Relaxed point defects in LuCsO2 (P63/mmc)

Each is one defect in a periodic cell, named by the atoms that it adds and removes. Nearby atoms may have rearranged, and its site needn't be the most stable one. Unless it was free, the lattice is the bulk crystal's, which may come from another functional.

O in place of one Lu atom (Cs18Lu17O37, charge -1, atomic moments summing to 1.7 μB), loosely relaxed in r2SCAN:
72
Lattice="10.3868 0 0 5.1934 8.9952 0 0 0 13.5985" pbc="T T T"
Lu 8.701 3.019 0.023
Lu 6.964 6.029 0.016
Lu 10.416 6.014 0.016
O 14.43 8.341 0.436
O 3.493 2.016 1.127
O 6.94 1.994 1.126
O 5.197 5.015 1.123
O 8.678 5.012 1.094
O 12.146 5.01 1.078
O 10.409 8.014 1.077
O 10.389 2.328 1.235
O 7.209 7.835 1.231
O 13.51 7.8 1.383
Cs 1.73 1.001 3.228
Cs 8.707 1.026 3.308
Cs 5.24 7.029 3.307
Cs 5.208 1.001 3.352
Cs 3.472 4.012 3.351
Cs 6.959 4.022 3.389
Cs 10.409 4.042 3.411
Cs 8.707 6.997 3.405
Cs 12.095 6.987 3.555
O 3.478 2.007 5.67
O 6.956 2.006 5.665
O 10.403 2.013 5.688
O 5.215 5.019 5.665
O 8.681 5.012 5.714
O 12.132 5.017 5.714
O 6.945 8.003 5.688
O 10.412 7.999 5.714
O 13.867 8.006 5.682
Lu 0.025 0.014 6.795
Lu 3.476 0.015 6.787
Lu 6.954 0.015 6.797
Lu 1.752 3.003 6.787
Lu 5.213 3.01 6.75
Lu 8.684 3.007 6.796
Lu 3.49 6.014 6.796
Lu 6.947 6.017 6.793
Lu 10.401 6.006 6.833
O 1.755 1.014 7.892
O 5.222 1.019 7.873
O 8.675 1.01 7.897
O 3.493 4.012 7.873
O 6.937 4.005 7.877
O 10.41 4.003 7.919
O 5.212 7.006 7.897
O 8.671 7.014 7.92
O 12.15 7.014 7.922
Cs 6.928 2.017 10.104
Cs 5.214 4.985 10.106
Cs 3.519 2.025 10.169
Cs 8.653 4.994 10.24
Cs 12.138 5.004 10.196
Cs 10.405 8.011 10.195
Cs 10.407 1.975 10.314
Cs 6.917 8.024 10.308
Cs 13.885 8.015 10.304
O 2.026 1.173 12.331
O 8.365 1.194 12.316
O 5.217 6.648 12.312
O 10.399 4.017 12.443
O 8.68 6.999 12.441
O 5.226 1.015 12.483
O 3.492 4.018 12.483
O 6.943 4.006 12.507
O 12.152 7.018 12.474
Lu 6.872 0.051 13.546
Lu 3.482 5.929 13.542
Lu 3.414 0.014 13.572
Lu 1.72 2.952 13.576
Lu 5.216 3.011 13.572

O in place of one Lu atom (Cs18Lu17O37, charge -3), loosely relaxed in r2SCAN:
72
Lattice="10.3868 0 0 5.1934 8.9952 0 0 0 13.5985" pbc="T T T"
Lu 10.442 6.03 0.048
O 14.285 8.284 0.612
O 3.51 2.031 1.137
O 6.957 2.015 1.14
O 5.226 5.023 1.144
O 8.702 5.027 1.087
O 12.147 4.996 1.073
O 10.406 8.037 1.067
O 10.424 2.356 1.217
O 7.252 7.862 1.223
O 13.332 7.663 1.587
Cs 1.73 1 3.172
Cs 8.715 0.984 3.158
Cs 5.221 7.042 3.213
Cs 5.219 0.999 3.321
Cs 3.47 4.025 3.311
Cs 6.951 4.005 3.363
Cs 10.402 4.015 3.367
Cs 8.682 7 3.361
Cs 12.053 6.955 3.663
O 3.469 2 5.663
O 6.942 1.997 5.663
O 10.397 2.003 5.688
O 5.205 5.01 5.666
O 8.673 5.004 5.71
O 12.123 4.996 5.741
O 6.936 7.997 5.686
O 10.392 7.993 5.74
O 13.853 7.991 5.703
Lu 5.207 3.001 6.745
Lu 0.015 0.006 6.789
Lu 3.459 0.006 6.782
Lu 6.948 0.013 6.806
Lu 1.737 2.986 6.784
Lu 8.675 2.991 6.782
Lu 3.486 6.005 6.813
Lu 6.936 6.012 6.788
Lu 10.382 5.987 6.847
O 6.938 4.004 7.845
O 1.745 1.003 7.881
O 5.203 1.009 7.859
O 8.667 1.006 7.882
O 3.481 3.995 7.858
O 10.395 3.992 7.915
O 5.209 6.998 7.883
O 8.661 7.003 7.915
O 12.133 7.004 7.921
Cs 6.919 2.031 10.132
Cs 5.21 4.981 10.141
Cs 3.498 2.021 10.159
Cs 8.662 5.003 10.249
Cs 12.155 5.011 10.228
Cs 10.411 8.015 10.222
Cs 10.412 1.986 10.365
Cs 6.924 8.025 10.367
Cs 13.905 8.028 10.416
O 2.056 1.194 12.316
O 8.37 1.26 12.252
O 5.272 6.627 12.266
O 10.428 4.044 12.412
O 8.709 7.017 12.414
O 5.256 1.034 12.479
O 3.519 4.043 12.487
O 6.951 4.021 12.494
O 12.157 7.023 12.459
Lu 6.996 0.06 13.55
Lu 5.236 3.029 13.54
Lu 3.446 0.019 13.573
Lu 1.738 2.983 13.577
Lu 8.717 2.99 13.557
Lu 3.552 6.046 13.562
Lu 6.948 6.064 13.57

O in place of one Lu atom (Cs18Lu17O37, charge -2, atomic moments summing to 0.9 μB), loosely relaxed in r2SCAN:
72
Lattice="10.3868 0 0 5.1934 8.9952 0 0 0 13.5985" pbc="T T T"
Lu 8.719 3.013 0.002
Lu 10.434 6.025 0.03
Lu 6.965 6.052 0.002
O 14.318 8.288 0.504
O 3.505 2.026 1.128
O 6.95 2.004 1.132
O 5.21 5.022 1.132
O 8.692 5.021 1.092
O 12.153 5.007 1.074
O 10.411 8.026 1.074
O 10.413 2.357 1.231
O 7.246 7.845 1.23
O 13.387 7.72 1.48
Cs 1.732 1 3.189
Cs 8.706 1.002 3.225
Cs 5.225 7.038 3.242
Cs 5.214 0.999 3.325
Cs 3.472 4.019 3.321
Cs 6.949 4.013 3.371
Cs 10.405 4.035 3.393
Cs 8.698 6.996 3.388
Cs 12.068 6.968 3.615
O 3.475 2.004 5.666
O 6.949 2.001 5.665
O 10.4 2.007 5.688
O 5.209 5.015 5.664
O 8.676 5.006 5.715
O 12.129 5.005 5.728
O 6.941 8 5.688
O 10.402 7.997 5.728
O 13.86 7.999 5.692
Lu 0.02 0.01 6.789
Lu 3.47 0.011 6.784
Lu 6.951 0.014 6.802
Lu 1.746 2.995 6.785
Lu 5.211 3.007 6.751
Lu 8.681 2.999 6.79
Lu 3.489 6.009 6.804
Lu 6.94 6.015 6.79
Lu 10.392 5.996 6.839
O 1.75 1.008 7.888
O 5.214 1.015 7.866
O 8.671 1.007 7.893
O 3.487 4.005 7.867
O 6.938 4.004 7.863
O 10.403 3.997 7.918
O 5.21 7.003 7.893
O 8.666 7.008 7.917
O 12.142 7.008 7.922
Cs 6.921 2.026 10.123
Cs 5.217 4.979 10.127
Cs 3.516 2.027 10.168
Cs 12.141 5.003 10.218
Cs 10.403 8.011 10.216
Cs 10.413 1.988 10.349
Cs 8.659 4.998 10.257
Cs 6.93 8.021 10.342
Cs 13.891 8.019 10.358
O 2.046 1.184 12.32
O 8.365 1.231 12.294
O 5.246 6.636 12.293
O 10.415 4.034 12.43
O 8.7 7.007 12.429
O 5.245 1.025 12.478
O 3.507 4.033 12.48
O 6.95 4.015 12.5
O 12.148 7.017 12.455
Lu 6.931 0.054 13.542
Lu 3.514 5.984 13.542
Lu 3.43 0.016 13.578
Lu 1.727 2.967 13.579
Lu 5.227 3.021 13.554

Cs in place of one O atom (Cs19Lu18O35, charge +1), loosely relaxed in r2SCAN:
72
Lattice="10.3868 0 0 5.1934 8.9952 0 0 0 13.5985" pbc="T T T"
Lu 3.462 0.009 0.009
Lu 6.923 0.007 0.009
O 3.434 2.068 1
O 6.957 2.068 1.001
O 8.63 4.911 0.994
O 12.146 4.917 1
O 6.83 8.015 0.999
O 13.944 8.011 1.002
O 5.195 5.003 1.06
O 10.387 7.994 1.1
Cs 10.383 2.015 1.441
Cs 5.205 0.966 3.42
Cs 3.463 3.958 3.361
Cs 6.939 3.953 3.359
Cs 8.645 6.94 3.413
Cs 5.199 7.01 3.373
Cs 12.132 6.961 3.399
Cs 1.844 0.915 3.806
Cs 8.54 0.918 3.808
Cs 10.386 4.046 3.878
O 5.195 5.001 5.712
O 10.391 7.999 5.73
O 3.472 2.006 5.762
O 6.921 2.005 5.768
O 10.381 1.996 5.807
O 8.652 5 5.772
O 12.124 5.01 5.762
O 6.926 7.992 5.766
O 13.844 7.995 5.764
Lu 5.194 3.013 6.804
Lu 3.473 5.994 6.801
Lu 6.916 5.995 6.805
Lu 1.751 3.004 6.887
Lu 8.637 3.005 6.896
Lu 10.389 6.026 6.866
Lu 5.193 8.984 6.885
Lu 8.681 8.987 6.858
Lu 12.095 8.985 6.862
O 5.195 1.002 7.949
O 3.465 4.006 7.934
O 6.924 4.005 7.94
O 5.195 7 7.936
O 8.66 7.01 7.946
O 1.743 1.002 7.958
O 8.649 0.996 7.966
O 10.391 4.017 7.957
O 12.119 7.008 7.951
Cs 3.486 1.994 10.12
Cs 6.896 1.991 10.123
Cs 5.188 5.001 10.103
Cs 8.66 5.035 10.128
Cs 12.112 5.037 10.123
Cs 6.948 8.003 10.115
Cs 13.818 8.002 10.118
Cs 10.382 2.028 10.179
Cs 10.382 7.998 10.277
O 6.814 4.074 12.35
O 5.195 6.858 12.345
O 3.573 4.072 12.353
O 1.66 1.046 12.542
O 5.197 0.999 12.507
O 8.726 1.043 12.537
O 10.391 3.94 12.507
O 8.654 7.005 12.523
O 12.123 7.007 12.522
Lu 1.989 3.146 13.276
Lu 8.398 3.142 13.269
Lu 5.193 8.688 13.259
Lu 5.194 2.997 13.583
Lu 6.931 5.999 13.593
Lu 10.387 5.992 13.595
Lu 13.844 5.999 13.593

Cs in place of one O atom (Cs19Lu18O35, charge +3), loosely relaxed in r2SCAN:
72
Lattice="10.3868 0 0 5.1934 8.9952 0 0 0 13.5985" pbc="T T T"
Lu 3.454 0.004 0.012
Lu 6.932 0.003 0.01
Lu 5.194 2.994 0.002
Lu 6.928 5.998 0.002
Lu 10.387 5.986 0.013
Lu 13.847 5.998 0.002
O 3.392 2.074 1.021
O 6.998 2.074 1.022
O 8.626 4.899 1.021
O 12.149 4.899 1.021
O 6.826 8.018 1.021
O 13.951 8.02 1.022
O 5.194 4.997 1.086
O 10.385 7.994 1.125
Cs 10.39 2 1.41
Cs 5.201 1.018 3.376
Cs 3.455 3.993 3.363
Cs 6.942 3.995 3.363
Cs 5.2 7.016 3.364
Cs 8.649 6.993 3.382
Cs 12.136 6.997 3.378
Cs 1.844 0.947 3.891
Cs 8.551 0.94 3.897
Cs 10.396 4.125 3.892
O 3.47 1.996 5.744
O 6.918 1.996 5.746
O 10.386 1.997 5.749
O 5.194 4.998 5.697
O 8.656 5.002 5.743
O 12.12 5.004 5.744
O 6.93 7.994 5.744
O 10.387 7.996 5.706
O 13.844 7.992 5.746
Lu 5.194 3.012 6.793
Lu 3.474 5.991 6.793
Lu 6.916 5.992 6.79
Lu 1.751 3.01 6.895
Lu 8.637 3.009 6.896
Lu 10.388 6.032 6.867
Lu 5.194 8.974 6.895
Lu 8.687 8.979 6.869
Lu 12.089 8.978 6.866
O 1.737 0.998 7.947
O 5.195 0.996 7.942
O 8.653 0.998 7.95
O 3.461 3.997 7.922
O 6.927 3.999 7.921
O 10.389 4.004 7.946
O 5.196 6.998 7.922
O 8.662 6.999 7.94
O 12.115 6.999 7.943
Cs 3.483 1.975 10.109
Cs 6.896 1.98 10.109
Cs 5.189 4.992 10.088
Cs 8.653 5.023 10.109
Cs 12.109 5.023 10.11
Cs 6.949 7.977 10.108
Cs 13.819 7.977 10.11
Cs 10.381 1.996 10.175
Cs 10.38 7.992 10.294
O 3.598 4.075 12.354
O 6.79 4.076 12.354
O 5.195 6.841 12.353
O 5.195 0.998 12.54
O 8.657 6.996 12.537
O 12.118 6.996 12.539
O 1.648 1.048 12.554
O 8.737 1.045 12.551
O 10.388 3.898 12.556
Lu 2.01 3.158 13.256
Lu 8.377 3.158 13.252
Lu 5.194 8.674 13.253

Cs in place of one O atom (Cs19Lu18O35, charge +2, atomic moments summing to 0.4 μB), loosely relaxed in r2SCAN:
72
Lattice="10.3868 0 0 5.1934 8.9952 0 0 0 13.5985" pbc="T T T"
Lu 3.458 0.007 0.009
Lu 6.929 0.006 0.006
Lu 10.387 5.989 0.004
O 3.411 2.075 1
O 6.983 2.075 1
O 8.625 4.904 0.999
O 12.15 4.908 1.003
O 6.825 8.017 0.996
O 13.95 8.017 0.999
O 5.195 5.002 1.065
O 10.387 7.996 1.105
Cs 10.379 1.986 1.428
Cs 5.201 0.987 3.414
Cs 3.464 3.98 3.358
Cs 6.933 3.973 3.354
Cs 5.2 7.024 3.36
Cs 8.65 6.97 3.406
Cs 12.125 6.976 3.394
Cs 1.847 0.934 3.851
Cs 8.54 0.932 3.859
Cs 10.395 4.074 3.896
O 5.195 5.001 5.7
O 10.391 7.999 5.722
O 3.469 2.005 5.761
O 6.923 2.004 5.765
O 10.383 1.998 5.806
O 8.654 4.998 5.76
O 12.124 5.005 5.756
O 6.925 7.996 5.758
O 13.846 7.996 5.757
Lu 5.195 3.014 6.797
Lu 3.476 5.993 6.797
Lu 6.915 5.993 6.797
Lu 1.752 3.007 6.897
Lu 8.637 3.007 6.903
Lu 10.389 6.029 6.864
Lu 5.193 8.979 6.894
Lu 8.685 8.983 6.862
Lu 12.091 8.981 6.867
O 3.467 4.006 7.937
O 6.923 4.006 7.94
O 5.196 6.996 7.936
O 8.661 7.003 7.948
O 1.746 0.998 7.96
O 5.195 1.002 7.953
O 8.646 0.995 7.966
O 10.39 4.018 7.961
O 12.118 7.002 7.952
Cs 3.474 1.986 10.114
Cs 6.903 1.987 10.115
Cs 5.188 4.996 10.106
Cs 8.652 5.021 10.113
Cs 12.114 5.019 10.113
Cs 6.939 7.986 10.104
Cs 13.828 7.985 10.108
Cs 10.383 2.002 10.173
Cs 10.382 7.995 10.291
O 6.805 4.073 12.349
O 5.195 6.853 12.346
O 3.582 4.07 12.354
O 1.656 1.048 12.54
O 5.196 1.001 12.52
O 8.729 1.046 12.534
O 10.389 3.922 12.526
O 8.656 7.001 12.525
O 12.121 7.001 12.526
Lu 5.193 8.686 13.247
Lu 1.996 3.152 13.263
Lu 8.391 3.152 13.254
Lu 5.194 2.994 13.591
Lu 6.93 5.999 13.59
Lu 13.845 5.999 13.592

Lu in place of one O atom (Cs18Lu19O35, charge +1), loosely relaxed in r2SCAN:
72
Lattice="10.3868 0 0 5.1934 8.9952 0 0 0 13.5985" pbc="T T T"
Lu 6.898 0.036 -0.001
Lu 6.931 6.028 0.005
Lu 10.386 6.019 0.019
Lu 13.844 6.028 0.012
O 3.47 2.029 1.091
O 6.914 2.028 1.091
O 5.195 5.037 1.093
O 8.642 5.02 1.08
O 12.13 5.015 1.085
O 10.385 8.024 1.093
O 7.023 7.969 1.215
O 13.76 7.967 1.224
Lu 5.203 8.938 1.561
Cs 5.192 1.031 3.35
Cs 3.46 4.001 3.341
Cs 6.95 4.003 3.305
Cs 10.395 4.086 3.448
Cs 8.641 7.039 3.423
Cs 12.116 7.035 3.416
Cs 1.814 1.115 3.709
Cs 8.564 1.086 3.718
Cs 5.181 6.81 3.751
O 3.482 2.032 5.738
O 6.908 2.029 5.741
O 10.384 2.03 5.724
O 8.634 5.013 5.7
O 12.142 5.013 5.702
O 6.917 8.002 5.73
O 10.389 8.031 5.693
O 13.853 8 5.74
O 5.193 4.989 5.783
Lu 3.489 0.019 6.809
Lu 6.898 0.017 6.815
Lu 10.387 0.014 6.814
Lu 5.195 3.02 6.831
Lu 8.642 3.047 6.81
Lu 12.133 3.047 6.813
Lu 6.942 5.993 6.835
Lu 10.387 6.023 6.795
Lu 13.831 5.993 6.841
O 1.736 1.024 7.898
O 5.194 0.993 7.927
O 8.656 1.023 7.904
O 3.441 4.023 7.949
O 6.95 4.025 7.948
O 10.389 4.046 7.89
O 5.196 7.025 7.929
O 8.676 7.01 7.901
O 12.097 7.007 7.906
Cs 10.387 2.126 9.928
Cs 7 7.991 9.976
Cs 13.766 7.989 9.982
Cs 3.48 2.037 10.175
Cs 6.903 2.036 10.172
Cs 5.189 5.038 10.221
Cs 8.656 5.028 10.244
Cs 12.109 5.03 10.248
Cs 10.384 8.024 10.265
O 1.879 1.108 12.342
O 8.505 1.109 12.343
Lu 10.385 0.134 12.412
O 5.19 6.992 12.436
O 5.195 1.021 12.51
O 3.467 4.039 12.498
O 6.921 4.038 12.497
O 10.388 3.967 12.543
O 8.641 7.031 12.505
O 12.134 7.031 12.51
Lu 3.49 0.037 13.595
Lu 5.193 3.028 13.593
Lu 1.804 3.058 13.555
Lu 8.585 3.057 13.553

Lu in place of one O atom (Cs18Lu19O35, charge +3), relaxed in r2SCAN:
72
Lattice="10.3868 0 0 5.1934 8.9952 0 0 0 13.5985" pbc="T T T"
O 12.106 5.025 1.039
O 10.349 8.023 1.03
O 13.819 7.992 1.039
O 6.909 2.022 1.065
O 3.487 2.089 1.129
O 5.173 5.007 1.056
O 8.625 5.005 1.065
O 6.827 7.926 1.133
Lu 1.805 0.952 1.395
Cs 5.17 1.018 3.444
Cs 3.428 4.025 3.436
Cs 6.895 4.021 3.443
Cs 5.154 7.019 3.438
Cs 12.087 7.02 3.439
Cs 8.607 1.011 3.472
Cs 10.358 4.04 3.482
Cs 8.624 7.016 3.456
Cs 1.703 1.023 4.216
O 6.895 2.024 5.713
O 5.168 5.012 5.709
O 8.62 5.013 5.71
O 12.09 4.994 5.712
O 10.339 8.023 5.706
O 13.838 8.022 5.713
O 3.453 2.032 5.792
O 10.344 2.021 5.796
O 6.89 7.99 5.793
Lu 6.898 0.02 6.794
Lu 5.185 3.028 6.82
Lu 8.61 3.026 6.827
Lu 6.895 5.992 6.82
Lu 10.357 6.012 6.796
Lu 13.825 6.011 6.796
Lu 12.092 3.07 6.919
Lu 8.675 8.986 6.911
Lu 15.505 8.984 6.918
O 5.18 1.011 7.944
O 8.614 1.013 7.949
O 3.437 4.031 7.95
O 6.902 4.014 7.928
O 10.358 4.032 7.948
O 5.154 7.003 7.95
O 8.642 7.005 7.944
O 12.09 7.014 7.892
O 1.707 1.017 7.969
Cs 3.446 2.014 10.113
Cs 6.899 2.011 10.149
Cs 5.179 5 10.149
Cs 8.629 5.006 10.149
Cs 12.091 5.038 10.106
Cs 6.898 7.99 10.116
Cs 10.392 7.987 10.084
Cs 13.796 7.992 10.104
Cs 10.352 2.013 10.152
O 5.231 1.028 12.421
O 3.489 4.043 12.422
O 5.161 6.948 12.415
O 8.648 6.959 12.429
O 8.624 1.036 12.474
O 6.917 4 12.493
O 10.341 4.013 12.476
O 12.09 7.014 12.496
O 1.68 1.026 12.863
Lu 12.138 3.302 13.345
Lu 15.329 8.821 13.342
Lu 8.921 8.854 13.291
Lu 8.542 3.067 13.548
Lu 6.923 0.017 13.59
Lu 5.214 3.043 13.589
Lu 6.898 5.961 13.591
Lu 10.369 5.996 13.593
Lu 13.824 6.01 13.575

Lu in place of one O atom (Cs18Lu19O35, charge +5), relaxed in r2SCAN:
72
Lattice="10.3868 0 0 5.1934 8.9952 0 0 0 13.5985" pbc="T T T"
Lu 5.193 2.998 0.005
Lu 3.463 5.995 0.003
Lu 6.926 5.997 0.006
Lu 10.387 6.047 0.113
Lu 8.697 8.971 0.104
Lu 12.074 8.969 0.106
Lu 10.393 1.968 0.621
O 3.452 2.099 1.046
O 12.21 4.946 1.047
O 5.194 4.996 1.047
O 6.821 7.96 1.03
O 13.952 7.955 1.032
O 6.927 2.097 1.052
O 8.566 4.951 1.052
O 10.385 7.997 1.172
Cs 3.476 4.01 3.431
Cs 6.92 4.01 3.439
Cs 5.198 6.996 3.422
Cs 5.2 1.017 3.509
Cs 8.65 6.996 3.513
Cs 12.134 6.997 3.511
Cs 10.393 4.03 3.648
Cs 1.759 0.994 3.656
Cs 8.638 0.993 3.656
O 3.445 1.971 5.676
O 6.942 1.97 5.679
O 10.385 1.998 5.663
O 5.194 4.997 5.674
O 8.687 4.994 5.679
O 12.085 4.997 5.675
O 6.938 8.024 5.679
O 10.386 7.995 5.723
O 13.832 8.025 5.678
Lu 1.734 3 6.807
Lu 5.194 3.005 6.761
Lu 8.653 3 6.81
Lu 3.468 5.994 6.757
Lu 6.919 5.994 6.759
Lu 10.387 6.012 6.824
Lu 5.193 8.992 6.805
Lu 8.669 8.988 6.824
Lu 12.103 8.987 6.824
O 1.716 1.01 7.932
O 5.193 1.025 7.925
O 8.672 1.008 7.934
O 3.449 3.991 7.866
O 6.938 3.99 7.869
O 10.389 3.981 7.932
O 5.193 7.012 7.869
O 8.636 6.985 7.922
O 12.14 6.982 7.924
Cs 3.48 1.986 10.03
Cs 6.897 1.987 10.033
Cs 5.19 4.987 10.015
Cs 8.644 5.014 10.03
Cs 12.119 5.013 10.028
Cs 6.938 7.97 10.021
Cs 13.827 7.97 10.02
Cs 10.379 1.996 10.095
Cs 10.382 7.99 10.299
O 3.641 4.099 12.313
O 6.75 4.098 12.318
O 5.195 6.771 12.299
O 5.195 0.956 12.604
O 8.696 7.017 12.605
O 12.079 7.018 12.605
O 1.434 1.171 12.961
O 8.952 1.173 12.979
O 10.385 3.641 13.016
Lu 2.194 3.265 13.387
Lu 8.192 3.266 13.402
Lu 5.193 8.451 13.351

Lu in place of one O atom (Cs18Lu19O35, charge +2, atomic moments summing to 0.6 μB), loosely relaxed in r2SCAN:
72
Lattice="10.3868 0 0 5.1934 8.9952 0 0 0 13.5985" pbc="T T T"
Lu 5.193 3.031 -0.001
Lu 6.93 6.035 0.006
Lu 10.387 6.017 0.019
Lu 13.845 6.035 0.009
O 3.455 2.033 1.088
O 6.931 2.033 1.089
O 5.194 5.047 1.089
O 8.639 5.01 1.081
O 12.132 5.008 1.083
O 10.386 8.025 1.092
O 7.003 7.976 1.224
O 13.778 7.976 1.227
Lu 5.199 8.924 1.566
Cs 5.197 1.018 3.345
Cs 3.46 4.003 3.321
Cs 6.938 4.005 3.309
Cs 8.66 7.017 3.418
Cs 12.115 7.017 3.415
Cs 10.392 4.043 3.455
Cs 1.838 1.074 3.775
Cs 8.554 1.066 3.78
Cs 5.193 6.837 3.81
O 3.476 2.025 5.728
O 6.912 2.023 5.731
O 10.385 2.019 5.717
O 8.642 5.011 5.696
O 12.131 5.011 5.697
O 6.918 8.008 5.731
O 10.387 8.027 5.699
O 13.851 8.007 5.738
O 5.192 4.991 5.765
Lu 3.494 0.014 6.821
Lu 6.891 0.013 6.825
Lu 10.386 0.014 6.835
Lu 5.194 3.019 6.817
Lu 8.64 3.049 6.811
Lu 12.134 3.049 6.812
Lu 6.945 5.987 6.835
Lu 10.386 6.022 6.799
Lu 13.827 5.987 6.838
O 1.733 1.024 7.902
O 5.192 0.999 7.921
O 8.657 1.023 7.907
O 3.443 4.022 7.935
O 6.945 4.023 7.934
O 10.388 4.036 7.895
O 5.195 7.02 7.924
O 8.669 7.009 7.908
O 12.103 7.007 7.912
Cs 10.384 2.124 9.896
Cs 6.994 7.988 9.96
Cs 13.773 7.987 9.966
Cs 3.481 2.037 10.159
Cs 6.899 2.036 10.157
Cs 5.19 5.038 10.217
Cs 8.657 5.028 10.237
Cs 12.107 5.028 10.24
Cs 10.382 8.026 10.28
O 1.877 1.117 12.332
O 8.508 1.117 12.33
Lu 10.386 0.176 12.401
O 5.195 1.026 12.522
O 3.474 4.048 12.494
O 6.914 4.047 12.492
O 5.191 7.044 12.456
O 8.639 7.034 12.515
O 12.136 7.036 12.518
O 10.388 3.95 12.554
Lu 1.834 3.078 13.527
Lu 8.554 3.077 13.525
Lu 3.497 0.038 13.593
Lu 6.892 0.038 13.594

Lu in place of one O atom (Cs18Lu19O35, charge +4, atomic moments summing to 0.4 μB), loosely relaxed in r2SCAN:
72
Lattice="10.3868 0 0 5.1934 8.9952 0 0 0 13.5985" pbc="T T T"
Lu 6.917 0.018 0.005
Lu 6.91 5.959 -0.001
Lu 10.367 5.994 0.006
Lu 13.834 6.005 0.009
O 12.115 4.966 1.041
O 13.874 8.015 1.041
O 3.405 1.987 1.103
O 6.914 2.033 1.061
O 5.182 5.004 1.071
O 8.621 4.991 1.061
O 6.9 8.049 1.102
O 10.357 8.013 1.058
Lu 1.618 1.063 1.388
Cs 6.907 4.015 3.44
Cs 5.18 1.015 3.464
Cs 8.618 1.011 3.525
Cs 3.446 4.016 3.458
Cs 10.365 4.033 3.526
Cs 5.175 7.013 3.461
Cs 8.64 7.013 3.469
Cs 12.102 7.015 3.457
Cs 1.735 1.006 4.218
O 6.905 2.011 5.701
O 5.173 5.01 5.7
O 8.636 5.009 5.7
O 12.092 4.991 5.7
O 10.347 8.019 5.706
O 13.841 8.022 5.701
O 3.459 2.016 5.78
O 10.35 2.017 5.774
O 6.905 7.993 5.782
Lu 6.9 0.016 6.799
Lu 5.192 3.025 6.815
Lu 8.617 3.022 6.83
Lu 6.902 5.987 6.815
Lu 10.362 6.012 6.799
Lu 13.831 6.009 6.791
Lu 12.098 3.064 6.912
Lu 8.685 8.979 6.918
Lu 15.514 8.982 6.912
O 5.187 1.011 7.947
O 8.622 1.01 7.944
O 3.443 4.024 7.937
O 6.908 4.009 7.916
O 10.365 4.025 7.943
O 5.163 7.001 7.938
O 8.645 6.998 7.946
O 12.097 7.01 7.893
O 1.71 1.015 7.965
Cs 3.455 2.009 10.098
Cs 6.896 2.004 10.138
Cs 10.346 2.016 10.129
Cs 5.182 4.997 10.127
Cs 8.631 5.009 10.137
Cs 12.094 5.046 10.07
Cs 6.906 7.986 10.099
Cs 10.393 7.985 10.125
Cs 13.79 7.982 10.069
O 3.53 4.064 12.407
O 5.167 6.903 12.404
O 5.2 1.025 12.474
O 8.608 1.038 12.48
O 6.898 4.013 12.502
O 10.331 4.02 12.481
O 8.639 6.979 12.474
O 12.106 7.004 12.541
O 1.495 1.134 12.887
Lu 12.18 3.346 13.253
Lu 15.308 8.766 13.251
Lu 8.893 8.859 13.396
Lu 8.513 3.081 13.513
Lu 5.219 3.032 13.597

Lu in place of one Cs atom (Cs17Lu19O36, charge +2), loosely relaxed in r2SCAN:
72
Lattice="10.3868 0 0 5.1934 8.9952 0 0 0 13.5985" pbc="T T T"
Lu 8.694 2.977 0.011
Lu 1.839 2.999 0.1
Lu 5.248 8.905 0.094
O 7.033 1.916 1.003
O 8.78 4.945 1.003
O 10.45 7.959 1.018
O 3.504 1.93 1.056
O 10.434 1.971 1.095
O 5.247 4.968 1.083
O 12.12 4.973 1.056
O 7.003 7.995 1.053
O 13.873 8.01 1.052
Cs 5.205 1.012 3.291
Cs 8.655 6.988 3.288
Cs 8.667 1.01 3.404
Cs 6.928 4.001 3.404
Cs 10.386 3.987 3.416
Cs 12.144 6.985 3.378
Cs 3.469 3.983 3.467
Cs 5.214 7.002 3.452
Cs 1.728 1.004 3.592
O 10.323 8.03 5.545
O 6.836 2.046 5.628
O 8.566 5.041 5.626
O 5.141 5.022 5.665
O 12.073 4.95 5.706
O 13.856 8.046 5.695
O 10.387 1.991 5.841
O 3.289 1.988 5.863
O 6.846 8.139 5.857
Lu 6.881 0.038 6.739
Lu 10.328 6.007 6.737
Lu 8.774 8.924 6.673
Lu 5.127 3.024 6.794
Lu 8.573 3.038 6.8
Lu 6.866 6.03 6.794
Lu 13.808 6.01 6.798
Lu 10.215 0.036 6.919
Lu 11.985 3.105 6.95
O 12.057 7.029 7.808
O 5.149 0.983 7.853
O 8.462 1.031 7.851
O 6.859 4.031 7.884
O 3.43 4.05 7.92
O 10.248 4.149 7.853
O 5.128 6.995 7.914
O 8.643 7.036 7.85
O 0.949 1.48 9.031
Cs 3.543 1.992 10.13
Cs 6.997 1.986 10.109
Cs 8.695 4.937 10.108
Cs 12.141 4.951 10.108
Cs 6.965 7.938 10.105
Cs 10.429 7.965 10.111
Cs 13.897 7.99 10.11
Cs 5.218 4.986 10.203
Lu 10.612 1.877 11.058
O 8.997 1.064 12.217
O 10.505 3.686 12.226
O 1.676 1.037 12.349
O 5.249 0.959 12.463
O 3.51 3.962 12.513
O 6.987 3.961 12.489
O 5.25 6.976 12.511
O 8.718 6.969 12.461
O 12.173 6.965 12.451
Lu 5.255 2.976 13.55
Lu 6.975 5.955 13.545
Lu 10.445 6.022 13.536
Lu 12.119 8.93 13.539
Lu 8.713 8.961 13.525
Lu 3.526 5.961 13.558
